Relaxed structures: Fm-3m Au(111) on Pnma NiSi(111)

11 cells of Au(111) on 2 of NiSi(111), with [2-31] along [10-1]; the film is strained by −1.7% and −4.1% in the plane and +3.8% along its normal. The learned potential PET-MAD placed the film on the substrate, for up to three pairs of terminations. DFT then relaxed up to 6 Å on each side of the interface, with the rest of the substrate held and the rest of the film rigid, and the same atoms of each slab alone.

The interface (Au55Ni40Si40), relaxed in r2SCAN+rVV10:
135
Lattice="4.2806 6.2264 0 -7.9145 6.2264 0 0 0 38.4" pbc="T T F"
Si -3.016 2.707 7.671
Si -4.833 8.934 7.671
Si -4.794 5.717 7.84
Si 1.303 5.717 7.84
Ni -1.384 1.145 7.863
Si -7.133 6.461 7.851
Si -1.036 6.461 7.851
Ni -3.201 7.371 7.863
Ni -2.573 4.868 8.113
Ni -4.39 11.094 8.113
Si -0.727 3.432 8.242
Si -2.544 9.659 8.242
Ni -4.67 3.71 8.979
Ni 1.428 3.71 8.979
Ni -5.527 7.452 9.3
Ni 0.57 7.452 9.3
Si -1.451 1.576 10.044
Si -3.268 7.802 10.044
Ni -7.674 6.249 10.212
Ni -1.576 6.249 10.212
Si -2.973 4.47 10.359
Si -5.417 5.456 10.394
Si 0.68 5.456 10.394
Si -4.79 10.696 10.359
Ni -0.721 3.718 10.61
Ni -2.538 9.944 10.61
Si 0.983 2.192 10.757
Si -0.834 8.418 10.757
Ni -2.88 2.489 11.53
Ni -4.697 8.715 11.53
Ni -3.729 6.234 11.764
Ni 2.368 6.234 11.764
Si -7.58 6.536 12.492
Si -1.482 6.536 12.492
Ni -5.871 5.009 12.703
Ni 0.227 5.009 12.703
Si -1.182 3.246 12.846
Si -2.999 9.472 12.846
Si -3.622 4.249 12.906
Si 2.475 4.249 12.906
Ni 1.067 2.486 13.049
Ni -0.75 8.712 13.049
Si -5.139 7.185 13.26
Si 0.959 7.185 13.26
Ni -1.069 1.261 13.98
Ni -2.894 7.48 13.977
Ni -1.901 5.003 14.245
Ni -3.718 11.23 14.241
Si -5.775 5.32 15.002
Si 0.319 5.298 15.011
Ni -4.073 3.768 15.158
Ni 2.025 3.765 15.179
Si -1.181 8.209 15.34
Si 0.623 1.994 15.378
Si -1.818 3.013 15.4
Si -3.652 9.228 15.378
Ni 1.072 7.468 15.544
Ni -5.038 7.461 15.563
Si -3.299 5.958 15.721
Si 2.805 5.963 15.708
Ni -1.068 6.226 16.572
Ni -7.144 6.254 16.595
Ni -0.146 3.752 16.749
Ni -1.974 9.993 16.683
Si -3.983 4.132 17.4
Si 2.105 4.168 17.428
Ni -4.067 8.842 17.639
Ni -2.231 2.605 17.661
Si -1.893 8.027 17.834
Ni -3.341 6.313 17.935
Ni 2.758 6.328 17.912
Si 0.582 7.16 17.883
Si -0.073 1.796 17.984
Si -5.52 7.154 17.978
Si -1.662 4.693 18.348
Si -3.474 10.951 18.262
Ni -5.552 5.059 18.688
Ni 0.52 5.163 18.696
Ni 1.601 2.744 19.027
Ni -0.228 8.882 18.978
Au -2.667 8.305 20.214
Au -2.303 2.603 20.499
Au -2.492 5.429 20.562
Au 2.308 5.942 20.559
Au -5.008 6.755 20.552
Au 0.216 1.411 20.726
Au -0.214 7.009 20.747
Au -3.017 11.112 20.672
Au 0.069 4.147 20.962
Au -4.777 3.901 21.092
Au -5.135 9.447 21.145
Au -3.38 6.841 23.004
Au 1.45 7.396 23.142
Au 3.968 6.233 23.165
Au -0.582 2.807 23.308
Au -3.081 4.001 23.297
Au 1.703 4.591 23.346
Au -5.654 5.18 23.343
Au -0.856 5.686 23.25
Au -5.933 7.927 23.311
Au -1.098 8.465 23.251
Au -3.577 9.653 23.364
Au -1.222 1.397 25.725
Au 1.054 3.095 25.725
Au -1.493 4.227 25.725
Au -4.041 5.359 25.725
Au 0.783 5.925 25.725
Au -6.589 6.491 25.725
Au -1.765 7.057 25.725
Au -4.313 8.189 25.725
Au 0.511 8.755 25.725
Au -2.037 9.887 25.725
Au -4.584 11.019 25.725
Au 0.386 1.591 28.198
Au -2.162 2.723 28.198
Au -4.71 3.855 28.198
Au 0.114 4.421 28.198
Au -2.433 5.553 28.198
Au 2.39 6.119 28.198
Au -4.981 6.685 28.198
Au -0.157 7.251 28.198
Au -2.705 8.383 28.198
Au -5.253 9.515 28.198
Au -2.977 11.213 28.198
Au -0.553 2.91 30.735
Au -3.101 4.042 30.735
Au 1.723 4.608 30.735
Au -5.648 5.175 30.735
Au -0.825 5.74 30.735
Au 3.999 6.307 30.735
Au -3.372 6.873 30.735
Au 1.452 7.439 30.735
Au -5.92 8.005 30.735
Au -1.096 8.571 30.735
Au -3.644 9.703 30.735

The strained slab of Fm-3m Au(111) alone (Au55), relaxed in r2SCAN+rVV10:
55
Lattice="4.2806 6.2264 0 -7.9145 6.2264 0 0 0 23.04" pbc="T T F"
Au 0.381 1.489 6.552
Au -2.166 2.621 6.552
Au -4.714 3.753 6.553
Au 0.11 4.319 6.552
Au -2.438 5.451 6.552
Au 2.386 6.017 6.552
Au -4.986 6.583 6.552
Au -0.162 7.149 6.552
Au -2.71 8.281 6.552
Au -5.257 9.413 6.553
Au -2.981 11.111 6.552
Au -0.55 2.828 9.077
Au -3.098 3.96 9.078
Au 1.726 4.526 9.078
Au -5.646 5.092 9.077
Au -0.822 5.658 9.078
Au 4.002 6.224 9.078
Au -3.37 6.79 9.078
Au 1.454 7.356 9.078
Au -5.917 7.922 9.078
Au -1.093 8.488 9.078
Au -3.641 9.62 9.077
Au -1.205 1.323 11.524
Au 1.071 3.021 11.524
Au -1.477 4.154 11.524
Au -4.025 5.285 11.524
Au 0.799 5.852 11.524
Au -6.572 6.418 11.524
Au -1.748 6.984 11.524
Au -4.296 8.116 11.524
Au 0.528 8.682 11.524
Au -2.02 9.814 11.524
Au -4.568 10.946 11.524
Au 0.402 1.517 13.997
Au -2.145 2.649 13.997
Au -4.693 3.781 13.997
Au 0.131 4.347 13.997
Au -2.417 5.479 13.997
Au 2.407 6.045 13.997
Au -4.964 6.611 13.997
Au -0.141 7.177 13.997
Au -2.688 8.309 13.997
Au -5.236 9.442 13.997
Au -2.96 11.14 13.997
Au -0.536 2.837 16.535
Au -3.084 3.969 16.535
Au 1.74 4.535 16.535
Au -5.632 5.101 16.535
Au -0.808 5.667 16.535
Au 4.016 6.233 16.535
Au -3.356 6.799 16.535
Au 1.468 7.365 16.535
Au -5.903 7.931 16.535
Au -1.079 8.497 16.535
Au -3.627 9.629 16.535

The interface (Au55Ni40Si40), relaxed in r2SCAN+rVV10:
135
Lattice="4.2806 6.2264 0 -7.9145 6.2264 0 0 0 38.4" pbc="T T F"
Ni -5.175 7.168 7.627
Ni 0.923 7.168 7.627
Si -1.191 1.406 7.917
Si -3.008 7.633 7.917
Si -5.209 5.046 8.103
Si 0.888 5.046 8.103
Si -2.879 4.424 8.246
Ni -7.399 6.068 8.236
Ni -1.302 6.068 8.236
Si -4.696 10.65 8.246
Ni -0.696 3.553 8.498
Ni -2.513 9.779 8.498
Si 1.106 2.139 8.573
Si -0.711 8.365 8.573
Ni -2.784 2.45 9.434
Ni -4.601 8.677 9.434
Ni -3.675 6.186 9.644
Ni 2.422 6.186 9.644
Si -7.558 6.534 10.395
Si -1.461 6.534 10.395
Ni -5.838 5 10.541
Ni 0.259 5 10.541
Si -1.139 3.247 10.753
Si -3.596 4.207 10.757
Si 2.502 4.207 10.757
Si -2.955 9.473 10.753
Ni 1.093 2.459 10.925
Ni -0.724 8.685 10.925
Si -5.112 7.145 11.115
Si 0.985 7.145 11.115
Ni -1.063 1.245 11.869
Ni -2.88 7.471 11.869
Ni -1.905 4.991 12.132
Ni -3.722 11.217 12.132
Si -5.763 5.287 12.84
Si 0.335 5.287 12.84
Ni -4.054 3.76 13.051
Ni 2.044 3.76 13.051
Si 0.635 1.997 13.194
Si -1.182 8.223 13.194
Si -1.805 3 13.254
Si -3.622 9.226 13.254
Ni -5.031 7.463 13.397
Ni 1.067 7.463 13.397
Si -3.322 5.936 13.608
Si 2.776 5.936 13.608
Ni -7.172 6.234 14.33
Ni -1.077 6.226 14.325
Ni -0.098 3.754 14.593
Ni -1.92 9.993 14.596
Si -3.959 4.08 15.346
Si 2.123 4.089 15.368
Ni -2.276 2.524 15.514
Ni -4.077 8.761 15.532
Si -0.025 1.757 15.703
Si 0.611 6.949 15.713
Si -5.473 6.989 15.702
Si -1.82 7.981 15.697
Ni -3.23 6.229 15.886
Ni 2.854 6.237 15.898
Si -1.476 4.718 16.095
Si -3.315 10.974 16.08
Ni -5.335 5.04 16.928
Ni 1.648 2.506 17.034
Ni 0.761 5.01 16.973
Ni -0.146 8.732 17.035
Si -2.207 2.812 17.8
Si -4.039 9.171 17.773
Ni -2.271 7.593 17.918
Ni -0.431 1.368 17.965
Ni -1.504 5.077 18.291
Si -3.66 5.857 18.263
Si -6.162 6.789 18.272
Ni -3.39 11.335 18.299
Si 2.298 6.095 18.431
Si -0.019 6.861 18.362
Si -1.69 9.707 18.498
Si 0.105 3.444 18.657
Ni 2.253 3.954 18.942
Ni -3.769 3.797 19.03
Au -4.318 7.775 19.801
Au -1.503 6.758 20.468
Au -0.998 0.926 20.659
Au -6.41 6.073 20.741
Au -1.328 3.88 20.763
Au 1.054 5.465 20.852
Au 0.805 8.292 20.934
Au -1.659 9.532 20.887
Au 1.23 2.647 20.986
Au -4.243 10.452 21.008
Au -3.768 5.262 21.079
Au -2.47 7.96 23.095
Au 0.62 1.178 23.307
Au -1.887 2.346 23.287
Au 2.637 5.751 23.328
Au 0.08 6.861 23.301
Au -4.996 9.111 23.349
Au 0.36 4.045 23.354
Au -2.163 5.188 23.358
Au -4.744 6.341 23.39
Au -0.173 9.692 23.372
Au -2.715 10.813 23.358
Au -0.305 2.568 25.784
Au -2.853 3.701 25.784
Au 1.971 4.267 25.784
Au -5.4 4.833 25.784
Au -0.577 5.399 25.784
Au -3.124 6.531 25.784
Au 1.7 7.097 25.784
Au -5.672 7.663 25.784
Au -0.848 8.229 25.784
Au -3.396 9.361 25.784
Au -3.667 12.191 25.784
Au -0.973 1.064 28.257
Au 1.303 2.762 28.257
Au -1.245 3.894 28.257
Au -3.793 5.027 28.257
Au 1.031 5.592 28.257
Au -6.34 6.159 28.257
Au -1.517 6.725 28.257
Au -4.064 7.857 28.257
Au 0.76 8.423 28.257
Au -1.788 9.555 28.257
Au -4.336 10.687 28.257
Au 0.635 1.252 30.795
Au -1.912 2.384 30.795
Au -4.46 3.516 30.795
Au 0.364 4.082 30.795
Au -2.184 5.214 30.795
Au 2.64 5.78 30.795
Au -4.731 6.346 30.795
Au 0.092 6.912 30.795
Au -2.455 8.044 30.795
Au -5.003 9.177 30.795
Au -2.727 10.875 30.795

The interface (Au55Ni40Si40), relaxed in r2SCAN+rVV10:
135
Lattice="4.2806 6.2264 0 -7.9145 6.2264 0 0 0 38.4" pbc="T T F"
Ni 1.601 3.507 7.493
Ni -0.216 9.733 7.493
Ni -5.246 7.321 7.889
Ni 0.852 7.321 7.889
Si -1.274 1.474 8.252
Si -3.092 7.7 8.252
Si -2.858 4.412 8.607
Si -5.335 5.252 8.553
Si 0.762 5.252 8.553
Ni -7.493 6.112 8.62
Ni -1.395 6.112 8.62
Si -4.675 10.638 8.607
Ni -0.702 3.598 8.908
Ni -2.519 9.825 8.908
Si 1.026 2.068 9.044
Si -0.791 8.295 9.044
Ni -2.786 2.448 9.845
Ni -4.603 8.675 9.845
Ni -3.705 6.184 9.973
Ni 2.393 6.184 9.973
Si -7.578 6.51 10.81
Si -1.48 6.51 10.81
Ni -5.837 5.004 10.949
Ni 0.26 5.004 10.949
Si -1.138 3.248 11.145
Si -3.593 4.221 11.138
Si 2.504 4.22 11.138
Si -2.955 9.474 11.145
Ni 1.095 2.46 11.318
Ni -0.722 8.687 11.318
Si -5.106 7.143 11.508
Si 0.991 7.142 11.508
Ni -1.069 1.246 12.264
Ni -2.886 7.473 12.264
Ni -1.907 4.987 12.532
Ni -3.724 11.213 12.532
Si -5.763 5.287 13.238
Si 0.335 5.287 13.238
Ni -4.054 3.76 13.449
Ni 2.044 3.76 13.449
Si 0.635 1.997 13.592
Si -1.182 8.223 13.592
Si -1.805 3 13.652
Si -3.622 9.226 13.652
Ni -5.031 7.463 13.795
Ni 1.067 7.463 13.795
Si -3.333 5.928 14.009
Si 2.764 5.929 14.019
Ni -7.181 6.231 14.714
Ni -1.078 6.23 14.727
Ni -0.099 3.758 15.003
Ni -1.916 9.991 14.984
Si -3.96 4.056 15.751
Si 2.14 4.075 15.761
Ni -2.255 2.519 15.937
Ni -4.061 8.754 15.954
Si -0.013 1.749 16.115
Si -5.482 6.992 16.081
Si 0.622 6.959 16.101
Si -1.822 7.985 16.12
Ni -3.25 6.225 16.268
Ni 2.853 6.231 16.291
Si -1.503 4.712 16.482
Si -3.311 10.949 16.462
Ni -5.319 5.035 17.299
Ni 1.685 2.537 17.431
Ni 0.807 5.044 17.38
Ni -0.101 8.725 17.462
Si -2.124 2.84 18.256
Ni -2.313 7.53 18.31
Si -4.1 9.19 18.276
Ni -0.408 1.298 18.364
Ni -1.479 5.029 18.675
Si -3.631 5.665 18.674
Si -6.087 6.829 18.653
Si -0.115 6.774 18.663
Ni -3.23 11.3 18.656
Si 2.534 5.705 18.77
Si -1.624 9.663 18.849
Si 0.23 3.433 18.989
Au 0.616 8.613 20.13
Au -4.284 7.698 20.226
Au 0.856 5.587 20.809
Au -4.526 10.559 20.906
Au -1.245 1.073 20.951
Au -1.641 6.775 20.973
Au 1.143 2.709 21.144
Au -1.425 3.897 21.131
Au -3.949 5.017 21.093
Au -6.586 6.136 21.054
Au -1.955 9.514 21.197
Au 1.464 7.077 23.344
Au -3.329 6.529 23.426
Au -3.644 9.322 23.434
Au -0.548 2.521 23.522
Au -3.083 3.656 23.472
Au 1.755 4.266 23.472
Au -5.619 4.826 23.542
Au -0.777 5.393 23.482
Au 4.009 5.935 23.458
Au -5.877 7.631 23.463
Au -1.063 8.187 23.491
Au 0.402 1.197 25.926
Au -2.145 2.329 25.926
Au 0.131 4.027 25.926
Au -2.417 5.159 25.926
Au 2.407 5.725 25.926
Au -4.964 6.291 25.926
Au -0.141 6.857 25.926
Au -2.688 7.989 25.926
Au -5.236 9.121 25.926
Au -0.412 9.687 25.926
Au -2.96 10.819 25.926
Au -1.205 1.003 28.399
Au 1.071 2.701 28.399
Au -1.477 3.833 28.399
Au -4.024 4.965 28.399
Au 0.799 5.531 28.399
Au -6.572 6.097 28.399
Au -1.748 6.663 28.399
Au -4.296 7.795 28.399
Au 0.528 8.361 28.399
Au -2.02 9.493 28.399
Au -4.568 10.626 28.399
Au -0.538 2.513 30.936
Au -3.086 3.645 30.936
Au 1.738 4.211 30.936
Au -5.633 4.777 30.936
Au -0.809 5.343 30.936
Au 4.014 5.91 30.936
Au -3.357 6.476 30.936
Au 1.467 7.042 30.936
Au -5.905 7.608 30.936
Au -1.081 8.174 30.936
Au -3.629 9.306 30.936
